Relaxed structures: InP/Zn0.625Cd0.375Se on InP(110)

Each layer is strained to the substrate's lattice, and an alloy is one quasirandom cell.

A superlattice of the two layers (Cd12In32P32Se32Zn20), relaxed in r2SCAN:
128
Lattice="8.3226 0 0 0 11.77 0 0 0 32.9572" pbc="T T T"
P 2.073 4.308 0.968
P 6.249 4.308 0.968
In 0 5.75 1.144
In 4.161 5.743 1.125
P 2.082 10.357 1.1
P 6.241 10.357 1.1
In 0 0.006 1.155
In 4.161 0.008 1.192
In 2.081 2.971 3.134
In 6.242 2.971 3.134
P 0 7.35 3.126
P 4.161 7.34 3.115
In 2.083 8.83 3.129
In 6.24 8.83 3.129
P 0 1.515 3.183
P 4.161 1.516 3.213
P 2.08 4.437 5.222
P 6.243 4.437 5.222
In 0 5.908 5.235
In 4.161 5.907 5.226
P 2.081 10.288 5.227
P 6.242 10.288 5.227
In 0 11.763 5.231
In 4.161 11.763 5.252
P 0 1.474 7.306
P 4.161 1.478 7.319
In 2.079 2.95 7.296
In 6.243 2.95 7.296
P 0 7.367 7.321
P 4.161 7.371 7.306
In 2.079 8.837 7.316
In 6.243 8.837 7.316
In 0 0.015 9.397
In 4.161 0.013 9.404
P 2.081 4.419 9.383
P 6.242 4.419 9.383
In 0 5.889 9.397
In 4.161 5.888 9.375
P 2.08 10.313 9.392
P 6.243 10.313 9.392
P 0 1.493 11.474
P 4.161 1.486 11.48
In 2.082 2.96 11.472
In 6.241 2.96 11.472
P 0 7.356 11.482
P 4.161 7.358 11.452
In 2.08 8.832 11.463
In 6.242 8.832 11.463
In 4.161 5.903 13.544
P 2.075 10.326 13.528
P 6.248 10.326 13.528
In 0 0.029 13.559
In 4.161 0.024 13.569
P 2.08 4.424 13.565
P 6.242 4.424 13.565
In 0 5.903 13.581
In 2.06 8.794 15.546
In 6.262 8.794 15.546
In 2.067 2.867 15.578
In 6.256 2.867 15.578
P 4.161 7.396 15.588
P 0 1.408 15.697
P 4.161 1.437 15.685
P 0 7.319 15.696
Zn 0 0.051 17.6
Zn 4.161 0.055 17.563
Cd 4.161 5.941 17.631
Zn 0 5.96 17.597
Se 2.081 10.401 17.687
Se 6.241 10.401 17.687
Se 1.965 4.422 17.758
Se 6.358 4.422 17.758
Se 4.161 1.565 19.513
Se 0 7.465 19.574
Zn 2.046 8.898 19.648
Zn 6.277 8.898 19.648
Se 0 1.445 19.654
Zn 2.045 2.847 19.658
Zn 6.278 2.847 19.658
Se 4.161 7.594 19.714
Cd 0 5.786 21.627
Cd 4.161 5.783 21.647
Se 1.961 10.361 21.612
Se 6.362 10.361 21.612
Zn 0 0.061 21.689
Cd 4.161 0.057 21.679
Se 2.08 4.159 21.724
Se 6.242 4.159 21.723
Se 0 1.426 23.769
Zn 2.045 2.856 23.82
Zn 6.277 2.856 23.82
Se 0 7.212 23.839
Se 4.161 7.342 23.755
Cd 2.037 8.871 23.784
Cd 6.286 8.871 23.784
Se 4.161 1.543 23.873
Zn 0 0.045 25.827
Zn 4.161 0.052 25.828
Se 1.962 4.315 25.82
Se 6.361 4.314 25.82
Zn 0 5.815 25.83
Cd 4.161 5.798 25.871
Se 2.081 10.463 25.884
Se 6.242 10.463 25.884
Se 4.161 1.582 27.725
Se 0 7.45 27.691
Se 0 1.464 27.832
Zn 2.045 2.855 27.795
Zn 6.277 2.855 27.795
Se 4.161 7.578 27.847
Zn 2.046 8.897 27.784
Zn 6.277 8.897 27.784
Zn 0 0.033 29.836
Cd 4.161 0.011 29.841
Cd 0 5.784 29.753
Cd 4.161 5.784 29.8
Se 1.96 10.32 29.782
Se 6.362 10.32 29.782
Se 2.08 4.169 29.858
Se 6.242 4.169 29.858
Se 0 1.485 31.872
Se 0 7.255 31.94
Se 4.161 1.571 31.995
Zn 2.055 2.941 32.018
Zn 6.268 2.941 32.018
Se 4.161 7.298 31.952
Cd 2.06 8.91 32.018
Cd 6.263 8.91 32.018
